Relaxed structures from a DFT study of these cases:
- a Si dangling bond (backed by two Si and one O) with added F near the interface of HfO2/nitrided SiO2 on Si(001)
- a Si dangling bond (backed by two Si and one O) near the interface of HfO2/nitrided SiO2 on Si(001)

They can include metastable forms and reference structures, such as a clean host or a free molecule. Learned potentials proposed many of the starting structures, and made any amorphous part.

A periodic cell (FH4Hf33N8O122Si124, charge +1), relaxed in HSE06:
292
Lattice="10.8885 0 0 0 10.8885 0 0.129 1.8907 38.3862" pbc="T T T"
O 0.214 6.141 0.019
O 2.223 8.27 0.043
Si 6.514 1.282 0.282
Si 1.661 2.265 0.252
Si 7.003 7.495 0.316
Si 9.139 9.796 0.318
Si 9.943 5.013 0.354
Si 4.697 10.595 0.418
Si 3.842 4.473 0.505
Si 1.206 7.198 0.799
Si 2.804 0.607 1.514
Si 5.538 3.181 1.485
Si 0.049 3.299 1.638
Si 8.215 5.987 1.632
Si 5.47 8.724 1.635
Si 8.114 0.447 1.764
Si 10.75 8.781 1.754
Si 2.713 5.897 1.975
Si 6.847 4.569 2.922
Si 1.392 10.149 2.917
Si 4.109 1.947 2.96
Si 9.546 1.903 2.962
Si 4.129 7.389 3.061
Si 9.434 7.372 3.099
Si 6.784 9.985 3.131
Si 1.31 4.542 3.206
Si 0.047 0.575 4.34
Si 5.42 0.57 4.341
Si 8.186 3.252 4.349
Si 5.515 5.973 4.335
Si 2.708 8.763 4.332
Si 2.767 3.22 4.444
Si 10.813 5.989 4.417
Si 8.133 8.683 4.505
Si 6.812 1.892 5.71
Si 4.143 4.636 5.719
Si 1.324 7.384 5.673
Si 4.044 10.148 5.695
Si 9.559 10.087 5.718
Si 1.378 1.886 5.783
Si 9.496 4.611 5.782
Si 6.795 7.297 5.818
Si 2.673 5.972 6.986
Si 5.434 8.805 7.019
Si 2.72 0.537 7.148
Si 8.18 0.533 7.076
Si 5.463 3.243 7.096
Si 10.903 3.262 7.125
Si 10.881 8.711 7.085
Si 8.18 5.969 7.182
Si 3.779 7.639 8.158
Si 4.115 1.895 8.485
Si 9.537 1.864 8.461
Si 6.891 4.504 8.48
Si 1.406 4.631 8.468
Si 9.598 7.319 8.499
Si 1.301 10.087 8.454
Si 6.838 10.06 8.474
F 4.848 6.747 9.217
Si 5.492 0.546 9.841
Si 10.873 0.529 9.834
Si 2.77 3.272 9.843
Si 2.6 8.728 9.821
Si 8.204 8.653 9.827
Si 8.241 3.21 9.86
Si 0.093 5.968 9.879
Si 5.781 5.617 10.182
Si 4.092 9.992 11.077
Si 1.37 1.899 11.151
Si 6.831 1.937 11.235
Si 9.628 4.565 11.197
Si 9.593 9.981 11.197
Si 1.484 7.259 11.309
Si 6.99 7.253 11.304
Si 4.091 4.538 11.367
Si 5.375 8.549 12.416
Si 2.736 11.376 12.403
Si 8.231 11.414 12.445
Si 0.068 3.232 12.602
Si 8.371 5.899 12.645
Si 0.097 8.628 12.606
Si 5.489 3.26 12.724
Si 2.863 5.955 12.821
Si 6.719 10.055 13.524
Si 3.986 1.831 13.836
Si 9.561 1.796 13.885
Si 1.469 10.044 13.866
Si 9.704 7.269 14.042
Si 1.391 4.561 14.106
Si 6.906 4.682 14.064
Si 4.335 7.319 14.193
Si 7.849 8.48 14.706
Si 5.224 11.14 14.95
Si 8.398 3.32 15.224
Si 3.056 8.992 15.245
Si 0.221 11.505 15.21
Si 2.434 2.822 15.307
Si 6.506 6.698 15.33
O 9.546 4.398 15.549
Si 10.633 5.587 15.518
O 4.202 10.087 15.652
O 1.281 1.733 15.778
H 7.967 9.146 16.008
O 6.028 1.04 16.08
O 10.367 10.692 16.409
H 3.131 3.307 16.516
O 7.894 2.728 16.649
O 2.284 8.567 16.607
O 7.265 6.721 16.853
O 10.796 5.831 17.121
Si 7.025 1.497 17.239
O 7.992 11.139 17.553
Si 9.407 10.365 17.667
O 2.275 6.27 17.796
O 4.456 7.79 17.81
O 9.228 8.732 17.777
Si 2.827 7.773 17.933
Si 7.962 7.714 18
O 6.065 1.996 18.427
Si 0.887 5.673 18.415
O 6.798 8.736 18.437
O 4.222 3.921 18.846
O 1.431 4.149 18.772
O 10.093 11.005 18.984
Si 5.415 8.202 19.055
Si 5.646 3.278 19.303
O 8.279 6.71 19.264
N 2.396 8.328 19.439
Si 2.813 4.209 19.646
N 6.898 4.316 19.583
O 0.272 6.383 19.738
O 2.732 11.063 19.841
O 5.731 6.865 19.921
O 4.825 9.398 19.945
Si 7.032 5.909 20.059
Si 3.226 9.565 20.218
O 8.403 1.892 20.298
Si 9.592 11.74 20.328
O 2.809 5.533 20.53
O 2.851 2.897 20.678
O 0.088 1.667 20.905
O 5.478 2.67 20.906
O 9.796 4.21 21.109
Hf 1.818 7.264 21.201
Hf 7.756 3.525 21.444
O 9.41 10.566 21.407
Hf 9.759 6.318 21.532
O 10.784 8.24 21.606
Hf 1.943 11.497 21.587
Si 4.083 2.753 21.737
N 7.596 5.69 21.66
Si 10.611 3.011 21.877
N 2.694 9.417 21.85
O 8.35 8.192 21.968
Si 9.595 9.184 22.181
O 0.668 5.867 22.309
O 3.603 1.389 22.485
O 1.075 3.309 22.633
O 9.333 2.481 22.727
O 4.089 3.964 22.805
O 2.993 6.73 22.861
O 5.483 8.148 23.043
Hf 7.12 7.136 23.255
O 7.018 3.397 23.385
Hf 2.158 4.926 23.433
O 1.377 11.29 23.504
O 9.233 6.319 23.653
Hf 3.652 8.516 23.678
O 9.707 9.585 23.751
O 1.464 8.361 24.312
Hf 8.368 2.288 24.54
Hf 3.082 1.259 24.59
O 4.949 2.104 24.629
Hf 5.36 4.115 24.552
O 6.391 5.873 24.762
O 7.115 11.559 24.756
Hf 0.574 9.984 24.95
O 2.056 3.005 25.049
O 1.087 5.639 24.99
O 3.6 10.264 25.035
O 3.617 4.902 25.139
O 7.507 8.283 25.054
O 9.824 11.822 25.079
O 9.913 3.647 25.181
Hf 9.942 5.634 25.348
Hf 8.318 10.087 25.35
O 3.746 7.63 25.503
Hf 0.338 2.282 25.962
Hf 1.947 7.226 26.011
O 1.505 11.493 26.005
O 9.954 9.462 26.286
O 7.71 2.58 26.425
Hf 5.782 1.409 26.477
Hf 6.913 6.858 26.546
O 5.334 3.59 26.619
O 8.492 5.745 26.631
O 3.661 1.607 26.697
Hf 3.224 3.774 26.844
O 1.441 9.066 26.754
O 10.873 6.689 27.046
Hf 3.067 10.393 27.202
O 5.584 8.188 27.344
O 7.699 10.892 27.275
O 10.235 1.804 27.622
O 1.401 3.23 27.587
O 2.616 5.932 27.637
O 5.099 10.633 27.56
O 5.847 5.765 27.932
O 8.094 8.216 27.996
Hf 10.084 8.482 27.995
Hf 8.295 1.827 28.252
O 6.223 1.952 28.421
Hf 6.569 9.553 28.54
Hf 4.394 7.17 28.631
O 3.086 8.789 28.643
O 1.919 11.221 28.672
O 3.882 3.819 28.839
Hf 5.934 3.911 28.806
Hf 0.894 5.73 28.865
Hf 0.724 1.97 29.19
O 7.922 3.601 29.332
O 10.311 10.015 29.266
O 0.551 7.668 29.353
O 10.704 4.074 29.528
O 5.619 8.306 29.841
Hf 1.52 9.59 29.935
O 9.521 1.698 29.961
O 4.635 6.053 30.343
O 7.373 10.476 30.287
O 2.06 5.672 30.355
O 1.988 2.869 30.604
Hf 3.417 4.374 30.793
O 5.502 3.57 30.89
Hf 9.298 3.678 30.907
O 0.825 11.612 30.938
O 8.819 5.578 31.155
O 2.993 9.796 31.184
Hf 9.709 10.923 31.197
O 0.153 9.278 31.646
Hf 5.485 7.466 31.729
Si 6.697 10.662 31.855
N 5.539 11.945 32.061
Si 6.018 2.657 32.152
O 7.694 2.773 32.305
Hf 1.17 2.274 32.383
O 0.157 4.129 32.351
N 5.71 9.383 32.383
Si 8.472 6.384 32.514
N 10.082 1.774 32.556
O 6.897 6.486 32.645
O 0.54 6.692 32.624
O 9.108 7.893 32.551
Hf 3.997 10.468 32.647
Si 10.701 8.144 32.732
N 8.162 10.985 32.663
O 3.071 3.868 32.813
O 4.001 6.975 32.9
Si 8.567 12.5 33.272
Si 10.88 5.364 33.377
O 5.546 3.423 33.505
O 2.574 12.06 33.49
O 9.287 5.577 33.683
O 2.936 9.513 34.039
Si 4.12 3.883 34.073
O 0.324 8.682 34.164
Si 3.963 6.809 34.491
O 0.705 5.057 34.803
Si 1.819 8.64 34.781
O 8.276 1.912 34.862
O 1.012 2.52 34.874
O 4.245 5.267 34.86
Si 2.471 1.762 35.01
O 2.474 7.178 35.011
O 3.639 2.833 35.216
O 5.123 7.7 35.229
Si 0.422 3.797 35.767
O 9.726 3.727 36.002
Si 8.66 2.547 36.311
O 1.598 9.256 36.25
O 2.503 11.678 36.257
Si 5.124 8.37 36.688
O 4.242 9.73 36.658
Si 2.719 10.209 36.87
O 7.373 3.118 37.152
O 1.191 3.746 37.173
O 6.571 8.758 37.295
O 9.524 12.413 37.258
H 9.564 6.385 37.447
H 4.581 12.14 37.391
O 4.457 7.296 37.676
O 2.897 5.297 38.291
O 8.233 10.504 38.282

A periodic cell (FH4Hf33N8O122Si124, charge -1), relaxed in HSE06:
292
Lattice="10.8885 0 0 0 10.8885 0 0.129 1.8907 38.3862" pbc="T T T"
O 0.251 6.118 0.014
O 2.236 8.244 0.046
Si 6.535 1.254 0.309
Si 1.693 2.235 0.271
Si 7.035 7.472 0.333
Si 9.165 9.762 0.336
Si 9.979 4.991 0.37
Si 4.728 10.559 0.441
Si 3.869 4.436 0.514
Si 1.23 7.166 0.83
Si 2.832 0.572 1.534
Si 5.559 3.148 1.515
Si 0.081 3.272 1.648
Si 8.249 5.961 1.646
Si 5.503 8.688 1.658
Si 8.143 0.416 1.777
Si 10.778 8.753 1.782
Si 2.753 5.867 1.984
Si 6.877 4.545 2.937
Si 1.427 10.116 2.948
Si 4.14 1.894 2.997
Si 9.582 1.872 2.973
Si 9.475 7.334 3.129
Si 4.163 7.355 3.087
Si 1.353 4.506 3.216
Si 6.823 9.945 3.151
Si 0.08 0.548 4.363
Si 5.448 0.497 4.383
Si 8.215 3.217 4.352
Si 5.544 5.939 4.364
Si 10.88 5.96 4.442
Si 2.741 8.723 4.367
Si 2.804 3.189 4.467
Si 8.171 8.649 4.529
Si 6.84 1.854 5.71
Si 4.165 4.606 5.746
Si 1.394 7.335 5.733
Si 9.598 10.057 5.744
Si 1.415 1.849 5.812
Si 9.541 4.574 5.771
Si 6.834 7.272 5.844
Si 4.092 10.056 5.765
Si 8.208 0.514 7.081
Si 0.033 3.233 7.138
Si 5.524 3.219 7.104
Si 2.776 5.989 7.087
Si 0.038 8.681 7.104
Si 5.463 8.705 7.126
Si 2.755 0.483 7.175
Si 8.241 5.935 7.166
Si 9.547 1.845 8.472
Si 4.126 1.872 8.494
Si 1.407 4.611 8.469
Si 6.905 4.564 8.481
Si 9.606 7.317 8.507
Si 4.103 7.375 8.475
Si 1.362 10.016 8.493
Si 6.867 10.05 8.476
F 4.233 4.696 8.654
Si 5.351 5.808 9.739
Si 5.493 0.521 9.846
Si 8.23 3.227 9.835
Si 2.704 8.649 9.829
Si 8.176 8.629 9.837
Si 10.885 11.368 9.831
Si 2.761 3.259 9.867
Si 0.094 5.955 9.877
Si 1.343 1.886 11.144
Si 6.794 7.189 11.108
Si 4.073 10.004 11.113
Si 6.814 1.961 11.216
Si 9.599 4.57 11.187
Si 9.559 9.97 11.184
Si 1.482 7.263 11.31
Si 4.071 4.614 11.352
Si 5.382 8.552 12.401
Si 2.707 11.388 12.418
Si 8.203 11.424 12.434
Si 8.25 5.934 12.519
Si 10.927 3.232 12.585
Si 0.063 8.62 12.58
Si 5.46 3.313 12.686
Si 2.824 5.947 12.837
Si 6.7 10.061 13.534
Si 3.981 1.862 13.821
Si 9.537 1.805 13.876
Si 1.427 10.03 13.853
Si 6.894 4.705 14.029
Si 9.633 7.239 13.962
Si 1.354 4.554 14.102
Si 4.311 7.324 14.173
Si 7.832 8.478 14.701
Si 5.18 11.138 14.939
Si 8.37 3.341 15.196
Si 3.018 8.981 15.214
Si 0.204 11.512 15.189
Si 2.412 2.824 15.29
Si 6.48 6.706 15.321
Si 10.585 5.582 15.477
O 4.131 10.102 15.638
O 9.507 4.392 15.652
O 1.273 1.721 15.782
H 8 9.115 16.019
O 5.947 0.956 16.158
O 10.355 10.715 16.422
H 3.088 3.311 16.514
O 7.804 2.73 16.605
O 2.27 8.545 16.61
O 7.237 6.737 16.889
O 10.815 5.887 17.091
Si 6.983 1.494 17.224
O 7.987 11.177 17.596
Si 9.396 10.388 17.662
O 4.457 7.816 17.834
O 9.229 8.755 17.821
O 2.305 6.261 17.864
Si 2.83 7.783 17.924
Si 7.956 7.737 17.989
O 6.054 2.019 18.444
Si 0.87 5.692 18.386
O 6.808 8.763 18.48
O 1.393 4.168 18.799
O 4.202 3.959 18.879
O 10.091 11.019 18.998
Si 5.418 8.232 19.066
Si 5.63 3.302 19.295
O 8.278 6.738 19.288
N 2.398 8.343 19.444
N 6.877 4.344 19.597
Si 2.78 4.224 19.658
O 0.261 6.407 19.728
O 2.725 11.082 19.841
O 5.718 6.895 19.948
O 4.821 9.423 19.967
Si 7.019 5.94 20.057
Si 3.222 9.585 20.218
O 8.397 1.922 20.315
Si 9.58 11.761 20.321
O 2.767 5.508 20.611
O 2.834 2.89 20.679
O 0.077 1.693 20.909
O 5.473 2.692 20.913
O 9.781 4.235 21.098
Hf 1.796 7.299 21.181
Hf 7.736 3.549 21.432
O 9.39 10.61 21.427
Hf 9.743 6.349 21.47
O 10.767 8.278 21.585
Hf 1.935 11.533 21.572
Si 4.075 2.768 21.731
N 7.589 5.716 21.661
Si 10.597 3.04 21.868
N 2.683 9.449 21.853
O 8.333 8.227 21.965
Si 9.581 9.215 22.174
O 0.633 5.913 22.303
O 3.599 1.406 22.489
O 1.061 3.347 22.626
O 9.331 2.517 22.737
O 4.077 3.98 22.801
O 2.982 6.773 22.851
O 5.484 8.172 23.051
Hf 7.125 7.149 23.244
O 7.007 3.416 23.389
Hf 2.15 4.972 23.381
O 1.369 11.318 23.502
O 9.211 6.351 23.653
Hf 3.649 8.546 23.661
O 9.702 9.602 23.75
O 1.455 8.382 24.308
Hf 8.363 2.312 24.537
Hf 5.347 4.134 24.543
Hf 3.07 1.278 24.585
O 4.94 2.122 24.629
O 6.382 5.89 24.76
O 7.109 11.579 24.756
Hf 0.568 10.003 24.941
O 1.086 5.659 24.963
O 3.592 10.285 25.033
O 2.049 3.014 25.061
O 3.604 4.92 25.129
O 7.501 8.305 25.059
O 9.817 11.842 25.079
O 9.908 3.664 25.185
Hf 9.943 5.656 25.326
Hf 8.315 10.104 25.344
O 3.742 7.657 25.494
Hf 0.331 2.298 25.964
Hf 1.948 7.238 25.994
O 1.497 11.506 26.007
O 9.951 9.481 26.283
O 7.71 2.593 26.43
Hf 5.777 1.425 26.471
Hf 6.915 6.869 26.535
O 5.329 3.606 26.613
O 8.498 5.763 26.62
O 3.658 1.619 26.697
Hf 3.218 3.79 26.834
O 1.436 9.076 26.751
O 10.877 6.698 27.035
Hf 3.065 10.403 27.192
O 5.585 8.194 27.339
O 7.699 10.902 27.273
O 5.099 10.642 27.549
O 10.235 1.816 27.628
O 1.397 3.255 27.592
O 2.618 5.939 27.624
O 5.855 5.775 27.93
O 8.099 8.228 27.997
Hf 10.092 8.491 27.986
Hf 8.294 1.833 28.255
O 6.219 1.962 28.416
Hf 6.569 9.56 28.534
Hf 4.397 7.177 28.627
O 3.088 8.795 28.633
O 1.921 11.232 28.667
O 3.884 3.827 28.836
Hf 5.934 3.92 28.803
Hf 0.896 5.729 28.852
Hf 0.728 1.981 29.197
O 7.923 3.601 29.335
O 0.555 7.668 29.343
O 10.318 10.019 29.262
O 10.705 4.077 29.532
O 5.619 8.313 29.835
Hf 1.527 9.598 29.929
O 9.525 1.701 29.964
O 2.064 5.674 30.34
O 4.639 6.059 30.338
O 7.366 10.489 30.273
O 1.991 2.876 30.61
Hf 3.421 4.38 30.794
O 5.51 3.577 30.883
Hf 9.304 3.675 30.918
O 0.835 11.616 30.936
O 8.82 5.575 31.149
O 3.01 9.817 31.16
Hf 9.723 10.926 31.201
O 0.171 9.274 31.637
Hf 5.486 7.474 31.731
Si 6.701 10.672 31.847
Si 6.031 2.667 32.149
N 5.548 11.956 32.058
O 7.709 2.774 32.304
Hf 1.179 2.278 32.401
O 0.151 4.126 32.355
N 5.716 9.392 32.372
Si 8.479 6.388 32.506
O 9.12 7.895 32.526
N 10.093 1.764 32.561
O 6.906 6.495 32.633
O 0.544 6.681 32.618
Hf 3.998 10.475 32.644
N 8.17 10.987 32.65
Si 10.714 8.138 32.724
O 3.081 3.871 32.807
O 4.012 6.968 32.9
Si 8.578 12.493 33.286
Si 10.882 5.36 33.39
O 5.56 3.446 33.49
O 2.594 12.057 33.484
O 9.288 5.586 33.679
O 2.927 9.494 33.991
Si 4.132 3.887 34.072
O 0.325 8.673 34.155
Si 3.974 6.815 34.499
O 0.71 5.048 34.806
Si 1.821 8.643 34.778
O 8.289 1.893 34.866
O 1.042 2.523 34.85
O 4.245 5.268 34.857
Si 2.495 1.755 35.014
O 2.48 7.182 35.003
O 3.669 2.821 35.2
O 5.139 7.699 35.22
Si 0.441 3.783 35.782
O 9.743 3.694 35.983
O 1.597 9.282 36.225
O 2.531 11.666 36.248
Si 8.678 2.518 36.336
O 4.239 9.692 36.637
Si 5.143 8.344 36.705
Si 2.732 10.197 36.887
O 7.392 3.093 37.155
O 1.225 3.718 37.167
O 6.585 8.745 37.299
O 9.553 12.384 37.258
H 4.621 12.099 37.41
H 9.606 6.369 37.453
O 4.479 7.241 37.653
O 2.927 5.263 38.275
O 8.261 10.477 38.263

A periodic cell (FH4Hf33N8O122Si124, net moment 1 μB), relaxed in HSE06:
292
Lattice="10.8885 0 0 0 10.8885 0 0.129 1.8907 38.3862" pbc="T T T"
O 0.221 6.137 0.012
O 2.224 8.26 0.044
Si 6.518 1.277 0.291
Si 1.667 2.259 0.263
Si 7.008 7.492 0.325
Si 9.142 9.787 0.325
Si 9.95 5.011 0.363
Si 4.705 10.589 0.432
Si 3.847 4.463 0.508
Si 1.208 7.187 0.813
Si 2.807 0.598 1.523
Si 5.543 3.173 1.495
Si 0.054 3.294 1.644
Si 8.219 5.981 1.638
Si 5.477 8.716 1.646
Si 8.119 0.44 1.768
Si 10.755 8.774 1.762
Si 2.721 5.889 1.978
Si 6.852 4.563 2.929
Si 1.396 10.14 2.928
Si 4.115 1.936 2.968
Si 9.553 1.895 2.967
Si 4.135 7.38 3.07
Si 9.44 7.364 3.106
Si 6.791 9.978 3.138
Si 1.317 4.535 3.21
Si 0.051 0.567 4.343
Si 5.425 0.557 4.343
Si 5.521 5.965 4.336
Si 2.712 8.753 4.343
Si 2.768 3.209 4.447
Si 8.19 3.242 4.354
Si 10.823 5.984 4.411
Si 8.138 8.674 4.51
Si 6.81 1.881 5.714
Si 4.142 4.631 5.72
Si 1.322 7.377 5.683
Si 4.053 10.135 5.71
Si 9.561 10.083 5.724
Si 1.378 1.877 5.788
Si 9.509 4.607 5.78
Si 6.798 7.289 5.819
Si 2.673 5.963 6.986
Si 5.445 8.785 7.031
Si 2.719 0.527 7.149
Si 8.176 0.528 7.075
Si 5.463 3.235 7.089
Si 10.906 3.255 7.124
Si 10.881 8.703 7.088
Si 8.184 5.958 7.171
Si 3.785 7.621 8.162
Si 4.115 1.889 8.478
Si 9.532 1.865 8.455
Si 6.875 4.514 8.462
Si 1.404 4.628 8.466
Si 9.592 7.311 8.494
Si 1.292 10.085 8.458
Si 6.834 10.06 8.472
F 4.762 6.731 9.301
Si 5.488 0.543 9.833
Si 10.863 0.527 9.831
Si 8.219 3.215 9.849
Si 2.767 3.266 9.841
Si 8.193 8.646 9.822
Si 2.592 8.73 9.813
Si 0.087 5.965 9.868
Si 5.789 5.593 10.193
Si 1.359 1.898 11.147
Si 4.081 10 11.077
Si 6.815 1.938 11.232
Si 9.611 4.57 11.186
Si 9.579 9.979 11.194
Si 1.47 7.257 11.301
Si 6.97 7.256 11.3
Si 4.088 4.524 11.375
Si 5.361 8.553 12.409
Si 2.724 11.376 12.403
Si 8.214 11.411 12.438
Si 0.054 3.234 12.583
Si 8.351 5.901 12.632
Si 0.082 8.621 12.596
Si 5.481 3.254 12.727
Si 2.846 5.949 12.803
Si 6.708 10.049 13.528
Si 3.984 1.821 13.841
Si 9.552 1.797 13.869
Si 1.453 10.035 13.858
Si 9.693 7.258 14.032
Si 1.376 4.554 14.089
Si 6.895 4.689 14.055
Si 4.328 7.3 14.17
Si 7.837 8.467 14.705
Si 5.204 11.115 14.953
Si 8.389 3.325 15.206
Si 3.039 8.964 15.223
Si 0.212 11.506 15.194
Si 2.42 2.818 15.292
Si 6.497 6.688 15.342
Si 10.624 5.576 15.503
O 9.531 4.393 15.595
O 4.176 10.062 15.649
O 1.268 1.731 15.778
H 7.971 9.133 16.01
O 5.985 0.984 16.126
O 10.36 10.702 16.41
H 3.103 3.314 16.507
O 7.856 2.715 16.621
O 2.281 8.531 16.601
O 7.272 6.722 16.88
O 10.82 5.841 17.111
Si 7.008 1.487 17.233
O 7.993 11.15 17.579
Si 9.408 10.373 17.664
O 2.304 6.25 17.836
O 4.465 7.795 17.822
O 9.238 8.74 17.798
Si 2.837 7.765 17.928
Si 7.972 7.72 18.004
O 6.068 2.005 18.436
Si 0.891 5.67 18.408
O 6.812 8.743 18.463
O 1.421 4.145 18.793
O 4.221 3.935 18.864
O 10.1 11.011 18.988
Si 5.423 8.212 19.061
Si 5.648 3.287 19.301
O 8.29 6.723 19.289
N 2.403 8.327 19.439
N 6.898 4.327 19.59
Si 2.806 4.208 19.657
O 0.277 6.387 19.735
O 2.732 11.065 19.838
O 5.731 6.875 19.936
O 4.827 9.406 19.953
Si 7.033 5.92 20.063
Si 3.228 9.568 20.215
O 8.407 1.903 20.306
Si 9.593 11.747 20.323
O 2.796 5.513 20.574
O 2.854 2.884 20.681
O 0.089 1.676 20.907
O 5.486 2.678 20.912
O 9.795 4.219 21.104
Hf 1.813 7.274 21.191
Hf 7.753 3.532 21.44
O 9.407 10.583 21.414
Hf 9.755 6.329 21.505
O 10.78 8.253 21.595
Hf 1.948 11.512 21.578
Si 4.09 2.754 21.738
N 7.597 5.698 21.666
N 2.693 9.428 21.849
Si 10.611 3.022 21.872
O 8.346 8.206 21.968
Si 9.594 9.196 22.177
O 0.656 5.885 22.309
O 3.612 1.39 22.488
O 1.076 3.324 22.628
O 9.338 2.495 22.732
O 4.089 3.967 22.805
O 2.992 6.747 22.857
O 5.487 8.157 23.047
Hf 7.126 7.14 23.252
O 7.018 3.403 23.388
Hf 2.16 4.944 23.411
O 1.38 11.301 23.501
O 9.228 6.333 23.653
Hf 3.654 8.527 23.669
O 9.709 9.591 23.749
O 1.463 8.369 24.309
Hf 8.371 2.297 24.539
Hf 5.36 4.122 24.55
Hf 3.081 1.266 24.588
O 4.95 2.111 24.63
O 6.392 5.879 24.762
O 7.117 11.566 24.755
Hf 0.575 9.992 24.945
O 1.091 5.646 24.979
O 3.6 10.272 25.034
O 2.057 3.008 25.053
O 3.616 4.908 25.135
O 7.509 8.291 25.057
O 9.826 11.829 25.079
O 9.915 3.654 25.183
Hf 9.947 5.644 25.338
Hf 8.321 10.093 25.347
O 3.748 7.641 25.499
Hf 0.34 2.289 25.964
Hf 1.951 7.232 26.003
O 1.506 11.499 26.005
O 9.957 9.469 26.284
O 7.713 2.584 26.427
Hf 5.784 1.415 26.475
Hf 6.918 6.862 26.543
O 5.336 3.596 26.617
O 8.499 5.752 26.627
O 3.663 1.612 26.697
Hf 3.225 3.781 26.84
O 1.443 9.071 26.751
O 10.878 6.694 27.04
Hf 3.069 10.397 27.198
O 5.588 8.19 27.341
O 7.702 10.896 27.273
O 10.238 1.81 27.625
O 1.403 3.241 27.589
O 2.62 5.936 27.631
O 5.102 10.636 27.555
O 5.854 5.769 27.932
O 8.099 8.221 27.997
Hf 10.09 8.487 27.991
Hf 8.298 1.829 28.254
O 6.224 1.956 28.419
Hf 6.571 9.556 28.538
Hf 4.398 7.174 28.629
O 3.089 8.792 28.638
O 1.922 11.227 28.669
O 3.885 3.823 28.838
Hf 5.936 3.915 28.806
Hf 0.897 5.731 28.859
Hf 0.729 1.976 29.195
O 7.925 3.6 29.333
O 0.555 7.669 29.348
O 10.316 10.018 29.264
O 10.707 4.075 29.529
O 5.621 8.31 29.838
Hf 1.525 9.595 29.934
O 9.525 1.7 29.963
O 2.063 5.673 30.349
O 4.637 6.058 30.341
O 7.37 10.484 30.28
O 1.991 2.874 30.608
Hf 3.421 4.378 30.794
O 5.508 3.575 30.886
Hf 9.303 3.678 30.912
O 0.832 11.616 30.938
O 8.819 5.577 31.149
O 3.004 9.809 31.171
Hf 9.718 10.926 31.2
O 0.164 9.278 31.641
Hf 5.484 7.472 31.731
Si 6.699 10.669 31.851
N 5.544 11.953 32.061
Si 6.026 2.665 32.152
O 7.703 2.776 32.304
Hf 1.175 2.279 32.393
O 0.154 4.13 32.352
N 5.712 9.39 32.378
Si 8.475 6.388 32.507
O 9.113 7.896 32.534
N 10.089 1.77 32.559
O 6.901 6.492 32.637
O 0.542 6.688 32.618
Hf 3.997 10.474 32.647
Si 10.707 8.142 32.726
N 8.167 10.988 32.656
O 3.076 3.872 32.811
O 4.005 6.973 32.899
Si 8.573 12.499 33.279
Si 10.88 5.365 33.382
O 5.554 3.438 33.498
O 2.584 12.061 33.489
O 9.286 5.585 33.678
O 2.927 9.505 34.011
Si 4.127 3.888 34.074
O 0.32 8.677 34.159
Si 3.966 6.815 34.495
O 0.705 5.057 34.804
Si 1.817 8.644 34.779
O 8.279 1.906 34.862
O 1.027 2.529 34.861
O 4.244 5.271 34.859
Si 2.481 1.763 35.013
O 2.474 7.183 35.007
O 3.654 2.829 35.209
O 5.127 7.705 35.224
Si 0.428 3.795 35.774
O 9.731 3.715 35.988
O 1.593 9.274 36.235
Si 8.664 2.538 36.321
O 2.509 11.678 36.255
O 4.235 9.72 36.642
Si 5.125 8.365 36.695
Si 2.719 10.209 36.879
O 7.378 3.113 37.149
O 1.202 3.739 37.17
O 6.568 8.758 37.298
O 9.532 12.405 37.257
H 4.59 12.129 37.404
H 9.573 6.382 37.453
O 4.452 7.279 37.661
O 2.904 5.286 38.286
O 8.237 10.498 38.272
